Relaxed structures from a DFT study of C on Si's site at the perfect 60° dislocation in Si (Fd-3m)

They can include metastable forms and reference structures, such as a clean host or a free molecule. Learned potentials proposed many of the starting structures, and made any amorphous part.

The host alone in the dipole's cell (Si576), relaxed in r2SCAN:
576
Lattice="18.2425 -18.9558 -1.0481 21.6862 18.9558 0.6063 0 0 15.3992" pbc="T T T"
Si 23.822 -0.401 -0.182
Si 25.961 0.444 -0.193
Si 17.627 -2.762 -0.061
Si 19.821 -16.201 0.008
Si 22.107 -15.403 0.021
Si 22.26 -5.925 0.049
Si 15.478 -3.598 0.006
Si 22.106 -3.56 -0.034
Si 24.314 -2.738 -0.014
Si 15.48 -15.433 0.065
Si 15.636 -13.082 0.133
Si 22.273 -13.034 0.07
Si 17.841 -12.251 0.087
Si 24.547 -12.271 0.111
Si 17.889 -9.891 0.106
Si 24.594 -9.875 0.108
Si 20.1 -9.086 0.081
Si 13.5 -6.834 0.144
Si 20.048 -6.723 0.05
Si 26.842 -6.648 0.122
Si 15.641 -5.951 0.086
Si 29.094 -3.303 0.14
Si 11.299 -3.18 0.142
Si 13.54 -9.152 0.174
Si 26.85 -9.074 0.167
Si 29.095 -5.757 0.185
Si 11.34 -9.882 0.341
Si 31.537 -2.633 0.349
Si 10.893 -0.931 0.33
Si 32.227 -0.324 0.444
Si 9.128 -6.143 0.481
Si 38.793 -0.426 0.51
Si 34.503 0.397 0.514
Si 6.913 -6.784 0.603
Si 9.144 -3.857 0.586
Si 34.947 2.732 0.727
Si 4.99 -2.747 0.755
Si 30.793 3.842 0.894
Si 33.024 6.768 0.878
Si 5.435 -0.411 0.967
Si 7.71 0.309 1.038
Si 1.144 0.411 0.972
Si 30.809 6.128 1
Si 8.4 2.619 1.132
Si 28.597 9.866 1.14
Si 29.044 0.916 1.151
Si 28.638 3.165 1.339
Si 10.842 3.289 1.341
Si 10.841 5.743 1.296
Si 26.437 6.819 1.337
Si 13.087 9.061 1.314
Si 26.397 9.137 1.307
Si 24.302 13.068 1.348
Si 17.677 5.912 1.432
Si 24.296 5.937 1.395
Si 13.094 6.634 1.359
Si 19.888 6.709 1.431
Si 19.837 9.072 1.4
Si 15.343 9.862 1.373
Si 22.048 9.877 1.375
Si 22.096 12.237 1.394
Si 15.39 12.257 1.37
Si 17.664 13.02 1.411
Si 24.457 15.419 1.417
Si 15.623 2.724 1.495
Si 22.309 2.748 1.542
Si 17.831 3.546 1.515
Si 24.459 3.584 1.474
Si 17.83 15.388 1.46
Si 20.116 16.187 1.473
Si 13.976 -0.458 1.674
Si 20.539 -0.413 1.727
Si 16.114 0.387 1.663
Si 22.715 0.405 1.735
Si 27.183 -0.292 1.755
Si 18.756 -15.4 1.945
Si 18.756 -3.569 1.88
Si 25.543 -3.497 1.943
Si 14.376 -2.809 1.926
Si 20.94 -2.761 1.869
Si 16.519 -16.238 1.968
Si 18.928 -13.039 2.001
Si 21.167 -12.238 1.996
Si 21.219 -9.87 2.006
Si 16.795 -9.099 2.036
Si 23.457 -9.08 2.022
Si 16.738 -6.745 2.012
Si 23.42 -6.7 1.985
Si 18.922 -5.929 1.967
Si 25.654 -5.883 2.023
Si 12.364 -3.908 2.046
Si 27.784 -2.607 2
Si 14.575 -12.263 2.066
Si 14.611 -9.926 2.095
Si 27.974 -9.921 2.111
Si 30.229 -6.619 2.135
Si 12.435 -6.19 2.122
Si 32.519 -5.88 2.243
Si 10.236 -9.164 2.305
Si 32.638 -3.494 2.281
Si 34.986 -2.762 2.346
Si 31.167 0.712 2.265
Si 10.23 -6.864 2.366
Si 35.499 -0.431 2.435
Si 8.125 -2.952 2.546
Si 37.769 0.38 2.454
Si 5.865 -5.963 2.551
Si 5.939 -3.637 2.648
Si 33.955 3.613 2.669
Si 10.847 -0.899 2.776
Si 31.75 2.936 2.761
Si 34.055 5.944 2.774
Si 2.188 -0.399 2.897
Si 4.477 0.405 2.936
Si 8.568 -0.67 2.958
Si 4.952 2.742 2.994
Si 29.716 6.828 2.976
Si 29.697 9.131 3.036
Si 7.299 3.464 3.059
Si 7.42 5.856 3.092
Si 27.55 6.05 3.242
Si 9.708 6.598 3.197
Si 11.962 9.902 3.22
Si 25.308 9.936 3.226
Si 12.15 2.624 3.322
Si 14.286 5.877 3.305
Si 16.521 6.691 3.344
Si 23.19 6.728 3.318
Si 16.482 9.071 3.308
Si 23.136 9.082 3.294
Si 18.721 9.859 3.324
Si 18.773 12.227 3.333
Si 25.344 12.262 3.259
Si 21.014 13.028 3.33
Si 25.558 2.798 3.417
Si 14.397 3.494 3.384
Si 21.175 3.558 3.447
Si 27.644 3.724 3.371
Si 21.007 5.916 3.362
Si 21.189 15.389 3.388
Si 23.433 16.22 3.37
Si 12.69 0.305 3.502
Si 18.993 2.747 3.461
Si 17.222 -0.424 3.63
Si 19.385 0.4 3.623
Si 23.926 -0.39 3.683
Si 26.092 0.489 3.684
Si 22.109 -3.554 3.815
Si 17.635 -2.768 3.795
Si 24.324 -2.738 3.838
Si 19.821 -16.198 3.859
Si 15.465 -15.433 3.9
Si 22.104 -15.395 3.87
Si 22.271 -13.029 3.919
Si 17.84 -12.252 3.935
Si 20.101 -9.085 3.929
Si 20.05 -6.72 3.896
Si 15.64 -5.958 3.941
Si 22.263 -5.922 3.897
Si 15.488 -3.603 3.851
Si 11.222 -2.999 3.856
Si 15.63 -13.078 3.971
Si 24.545 -12.267 3.958
Si 17.889 -9.891 3.954
Si 24.592 -9.874 3.956
Si 26.848 -9.075 4.015
Si 13.512 -6.873 4.049
Si 26.839 -6.65 3.97
Si 29.089 -5.762 4.031
Si 29.079 -3.311 3.981
Si 13.543 -9.184 4.053
Si 11.337 -9.906 4.197
Si 31.504 -2.639 4.187
Si 32.057 -0.303 4.205
Si 9.137 -6.098 4.319
Si 34.402 0.409 4.323
Si 6.923 -6.757 4.445
Si 9.136 -3.799 4.411
Si 38.805 -0.432 4.365
Si 5.015 -2.748 4.621
Si 34.922 2.734 4.56
Si 33.014 6.742 4.736
Si 1.133 0.417 4.816
Si 30.801 3.784 4.77
Si 5.535 -0.423 4.858
Si 30.8 6.082 4.862
Si 7.88 0.288 4.975
Si 8.433 2.625 4.993
Si 28.6 9.891 4.984
Si 10.848 5.748 5.15
Si 26.424 6.858 5.132
Si 26.394 9.169 5.128
Si 10.857 3.297 5.2
Si 24.296 5.943 5.239
Si 13.098 6.636 5.21
Si 13.089 9.061 5.165
Si 15.344 9.86 5.225
Si 22.048 9.877 5.227
Si 22.098 12.238 5.246
Si 15.392 12.253 5.223
Si 24.308 13.064 5.21
Si 15.612 2.724 5.342
Si 28.715 2.985 5.325
Si 24.448 3.588 5.329
Si 17.674 5.908 5.284
Si 19.887 6.706 5.284
Si 19.836 9.071 5.251
Si 17.666 13.015 5.262
Si 17.834 15.381 5.311
Si 24.473 15.418 5.281
Si 20.117 16.183 5.322
Si 22.301 2.753 5.385
Si 17.827 3.54 5.366
Si 13.844 -0.504 5.497
Si 16.01 0.376 5.498
Si 20.551 -0.414 5.557
Si 22.714 0.41 5.55
Si 18.761 -3.572 5.733
Si 20.943 -2.761 5.719
Si 27.246 -0.319 5.678
Si 16.505 -16.234 5.81
Si 18.748 -15.403 5.793
Si 21.164 -12.241 5.847
Si 23.416 -6.705 5.836
Si 18.93 -5.93 5.818
Si 12.292 -3.739 5.809
Si 25.54 -3.507 5.797
Si 14.379 -2.812 5.763
Si 18.924 -13.042 5.851
Si 14.593 -12.277 5.922
Si 21.216 -9.873 5.856
Si 16.801 -9.096 5.887
Si 23.455 -9.085 5.873
Si 16.746 -6.742 5.862
Si 12.387 -6.065 5.938
Si 25.65 -5.89 5.875
Si 27.787 -2.638 5.859
Si 14.629 -9.951 5.955
Si 27.975 -9.916 5.96
Si 30.228 -6.612 5.984
Si 10.24 -9.146 6.145
Si 32.517 -5.87 6.088
Si 32.638 -3.479 6.121
Si 10.221 -6.843 6.205
Si 34.985 -2.756 6.187
Si 35.46 -0.419 6.245
Si 31.369 0.655 6.223
Si 37.749 0.384 6.284
Si 5.882 -5.958 6.407
Si 8.187 -2.951 6.42
Si 29.09 0.884 6.405
Si 5.983 -3.628 6.512
Si 33.999 3.622 6.533
Si 31.812 2.937 6.634
Si 34.073 5.949 6.63
Si 2.168 -0.394 6.727
Si 4.438 0.417 6.746
Si 4.951 2.748 6.835
Si 29.707 6.848 6.815
Si 8.77 -0.727 6.916
Si 7.299 3.479 6.9
Si 7.418 5.866 6.938
Si 29.701 9.148 6.876
Si 9.708 6.605 7.045
Si 27.572 3.893 7.134
Si 27.502 6.175 7.058
Si 23.142 9.084 7.145
Si 11.963 9.907 7.07
Si 25.326 9.911 7.086
Si 25.362 12.248 7.114
Si 12.152 2.592 7.18
Si 14.393 3.483 7.237
Si 14.283 5.869 7.158
Si 21.015 5.915 7.213
Si 16.517 6.686 7.195
Si 23.199 6.731 7.169
Si 16.48 9.067 7.158
Si 18.718 9.856 7.175
Si 18.77 12.224 7.185
Si 21.009 13.025 7.18
Si 21.181 15.385 7.236
Si 23.418 16.224 7.213
Si 18.996 2.747 7.312
Si 25.56 2.794 7.254
Si 21.18 3.555 7.3
Si 17.221 -0.42 7.446
Si 12.753 0.278 7.425
Si 23.822 -0.401 7.518
Si 19.397 0.399 7.453
Si 25.961 0.444 7.506
Si 17.627 -2.762 7.638
Si 19.821 -16.201 7.707
Si 22.107 -15.403 7.721
Si 20.049 -6.723 7.75
Si 22.26 -5.925 7.748
Si 15.478 -3.598 7.706
Si 22.106 -3.56 7.666
Si 24.314 -2.739 7.685
Si 15.48 -15.433 7.764
Si 15.636 -13.082 7.833
Si 22.273 -13.034 7.77
Si 17.841 -12.251 7.787
Si 24.547 -12.271 7.811
Si 17.889 -9.891 7.805
Si 24.594 -9.875 7.808
Si 20.1 -9.086 7.781
Si 13.5 -6.834 7.844
Si 26.843 -6.648 7.821
Si 15.641 -5.951 7.786
Si 29.095 -3.303 7.839
Si 11.299 -3.18 7.842
Si 13.54 -9.152 7.873
Si 26.85 -9.074 7.867
Si 29.095 -5.757 7.885
Si 11.34 -9.882 8.041
Si 31.537 -2.633 8.048
Si 10.893 -0.931 8.03
Si 32.228 -0.324 8.143
Si 9.128 -6.143 8.181
Si 38.793 -0.426 8.209
Si 34.503 0.397 8.213
Si 6.913 -6.784 8.303
Si 9.144 -3.857 8.286
Si 34.947 2.732 8.426
Si 4.99 -2.747 8.454
Si 30.793 3.842 8.594
Si 33.024 6.768 8.578
Si 5.435 -0.411 8.667
Si 7.71 0.309 8.737
Si 1.144 0.411 8.671
Si 30.809 6.128 8.7
Si 8.4 2.619 8.832
Si 28.597 9.866 8.84
Si 29.044 0.916 8.85
Si 28.638 3.165 9.038
Si 10.842 3.289 9.041
Si 10.841 5.743 8.995
Si 26.437 6.819 9.036
Si 13.087 9.061 9.014
Si 26.397 9.137 9.007
Si 24.302 13.068 9.048
Si 17.677 5.912 9.132
Si 24.296 5.936 9.094
Si 13.094 6.634 9.059
Si 19.888 6.709 9.13
Si 19.837 9.072 9.099
Si 15.343 9.862 9.073
Si 22.048 9.877 9.075
Si 22.096 12.237 9.094
Si 15.39 12.257 9.07
Si 17.664 13.02 9.111
Si 24.457 15.419 9.116
Si 15.623 2.724 9.195
Si 22.309 2.748 9.242
Si 17.831 3.546 9.214
Si 24.459 3.584 9.174
Si 17.83 15.388 9.16
Si 20.117 16.187 9.173
Si 13.976 -0.458 9.373
Si 20.539 -0.413 9.426
Si 16.114 0.387 9.362
Si 22.715 0.405 9.434
Si 27.183 -0.292 9.455
Si 18.756 -15.4 9.644
Si 18.756 -3.569 9.58
Si 25.543 -3.497 9.643
Si 14.376 -2.809 9.625
Si 20.94 -2.761 9.569
Si 16.52 -16.238 9.668
Si 18.928 -13.039 9.701
Si 21.167 -12.238 9.696
Si 21.219 -9.87 9.705
Si 16.795 -9.099 9.736
Si 23.457 -9.08 9.722
Si 16.738 -6.745 9.711
Si 23.42 -6.7 9.685
Si 18.922 -5.929 9.667
Si 25.654 -5.883 9.722
Si 12.364 -3.908 9.746
Si 27.784 -2.607 9.7
Si 14.575 -12.263 9.766
Si 14.611 -9.926 9.794
Si 27.974 -9.921 9.81
Si 30.229 -6.619 9.835
Si 12.435 -6.19 9.822
Si 32.519 -5.88 9.943
Si 10.236 -9.164 10.004
Si 32.638 -3.494 9.98
Si 34.986 -2.762 10.045
Si 31.167 0.712 9.965
Si 10.23 -6.864 10.066
Si 35.499 -0.431 10.134
Si 8.125 -2.952 10.246
Si 37.769 0.38 10.153
Si 5.865 -5.963 10.251
Si 5.939 -3.637 10.347
Si 33.955 3.613 10.369
Si 10.847 -0.899 10.475
Si 31.751 2.937 10.46
Si 34.055 5.943 10.473
Si 2.188 -0.398 10.597
Si 4.477 0.405 10.636
Si 8.569 -0.67 10.658
Si 4.952 2.742 10.693
Si 29.716 6.828 10.675
Si 29.697 9.131 10.736
Si 7.299 3.464 10.759
Si 7.42 5.856 10.792
Si 27.55 6.049 10.942
Si 9.709 6.598 10.896
Si 11.962 9.902 10.92
Si 25.308 9.936 10.926
Si 12.15 2.624 11.021
Si 14.286 5.877 11.005
Si 16.521 6.691 11.044
Si 23.19 6.728 11.018
Si 16.482 9.071 11.007
Si 23.136 9.082 10.993
Si 18.721 9.859 11.024
Si 18.773 12.227 11.033
Si 25.344 12.262 10.958
Si 21.014 13.028 11.029
Si 25.558 2.798 11.117
Si 14.397 3.494 11.084
Si 21.175 3.558 11.147
Si 27.644 3.724 11.071
Si 21.007 5.916 11.062
Si 21.189 15.389 11.087
Si 23.433 16.22 11.07
Si 12.69 0.305 11.202
Si 18.993 2.747 11.161
Si 17.222 -0.424 11.33
Si 19.385 0.4 11.322
Si 23.926 -0.39 11.382
Si 26.092 0.489 11.383
Si 22.109 -3.554 11.515
Si 17.635 -2.768 11.495
Si 24.324 -2.738 11.538
Si 19.821 -16.198 11.558
Si 15.465 -15.433 11.6
Si 22.104 -15.395 11.57
Si 22.271 -13.029 11.619
Si 17.84 -12.252 11.634
Si 20.101 -9.085 11.629
Si 20.05 -6.72 11.596
Si 15.64 -5.958 11.641
Si 22.263 -5.922 11.596
Si 15.488 -3.603 11.551
Si 11.222 -2.999 11.556
Si 15.63 -13.078 11.671
Si 24.545 -12.267 11.658
Si 17.889 -9.891 11.654
Si 24.592 -9.874 11.655
Si 26.848 -9.075 11.715
Si 13.512 -6.873 11.749
Si 26.839 -6.65 11.67
Si 29.089 -5.762 11.73
Si 29.079 -3.311 11.68
Si 13.543 -9.184 11.753
Si 11.337 -9.906 11.896
Si 31.504 -2.639 11.887
Si 32.057 -0.303 11.905
Si 9.137 -6.097 12.018
Si 34.402 0.409 12.023
Si 6.923 -6.757 12.144
Si 9.136 -3.799 12.11
Si 38.805 -0.432 12.064
Si 5.015 -2.748 12.321
Si 34.922 2.734 12.26
Si 33.014 6.742 12.436
Si 1.133 0.417 12.516
Si 30.801 3.784 12.469
Si 5.535 -0.423 12.558
Si 30.8 6.082 12.562
Si 7.88 0.288 12.675
Si 8.433 2.625 12.693
Si 28.6 9.891 12.684
Si 10.848 5.748 12.85
Si 26.425 6.858 12.831
Si 26.394 9.169 12.827
Si 10.857 3.297 12.899
Si 24.296 5.943 12.939
Si 13.098 6.636 12.91
Si 13.089 9.061 12.865
Si 15.344 9.86 12.924
Si 22.048 9.877 12.926
Si 22.098 12.238 12.946
Si 15.392 12.253 12.922
Si 24.308 13.064 12.909
Si 15.612 2.724 13.042
Si 28.715 2.985 13.024
Si 24.448 3.588 13.029
Si 17.674 5.908 12.983
Si 19.887 6.706 12.984
Si 19.836 9.071 12.951
Si 17.666 13.015 12.961
Si 17.834 15.381 13.01
Si 24.473 15.418 12.98
Si 20.117 16.183 13.022
Si 22.301 2.753 13.085
Si 17.827 3.54 13.065
Si 13.844 -0.503 13.196
Si 16.01 0.376 13.197
Si 22.714 0.41 13.25
Si 20.551 -0.414 13.257
Si 18.761 -3.572 13.433
Si 20.943 -2.761 13.419
Si 27.246 -0.319 13.378
Si 16.505 -16.234 13.51
Si 18.748 -15.403 13.493
Si 21.164 -12.241 13.547
Si 23.416 -6.705 13.536
Si 18.93 -5.93 13.518
Si 12.292 -3.739 13.509
Si 25.54 -3.507 13.496
Si 14.379 -2.812 13.463
Si 18.924 -13.042 13.551
Si 14.593 -12.277 13.622
Si 21.216 -9.873 13.556
Si 16.801 -9.096 13.586
Si 23.455 -9.085 13.572
Si 16.746 -6.742 13.562
Si 12.387 -6.065 13.638
Si 25.65 -5.89 13.575
Si 27.787 -2.638 13.558
Si 14.629 -9.951 13.654
Si 27.975 -9.916 13.66
Si 30.228 -6.612 13.683
Si 10.24 -9.146 13.844
Si 32.517 -5.87 13.788
Si 32.638 -3.479 13.821
Si 10.221 -6.843 13.905
Si 34.985 -2.756 13.887
Si 35.46 -0.419 13.945
Si 31.369 0.655 13.922
Si 37.749 0.384 13.984
Si 5.882 -5.958 14.107
Si 8.187 -2.951 14.119
Si 29.09 0.884 14.105
Si 5.983 -3.628 14.212
Si 33.999 3.622 14.233
Si 31.812 2.937 14.334
Si 34.073 5.949 14.329
Si 2.168 -0.394 14.427
Si 4.438 0.417 14.446
Si 4.951 2.748 14.535
Si 29.707 6.848 14.514
Si 8.77 -0.727 14.615
Si 7.299 3.479 14.599
Si 7.418 5.866 14.637
Si 29.701 9.148 14.576
Si 9.708 6.605 14.745
Si 27.572 3.893 14.834
Si 27.502 6.175 14.758
Si 23.142 9.084 14.844
Si 11.963 9.907 14.769
Si 25.326 9.911 14.786
Si 25.362 12.248 14.814
Si 12.152 2.592 14.88
Si 14.393 3.483 14.937
Si 14.283 5.869 14.857
Si 21.015 5.915 14.913
Si 16.517 6.686 14.895
Si 23.199 6.731 14.869
Si 16.48 9.067 14.858
Si 18.718 9.856 14.875
Si 18.77 12.224 14.884
Si 21.009 13.025 14.879
Si 21.181 15.385 14.936
Si 23.418 16.224 14.913
Si 18.996 2.747 15.011
Si 25.56 2.794 14.954
Si 21.18 3.554 15
Si 17.221 -0.42 15.145
Si 12.753 0.278 15.125
Si 19.397 0.399 15.153
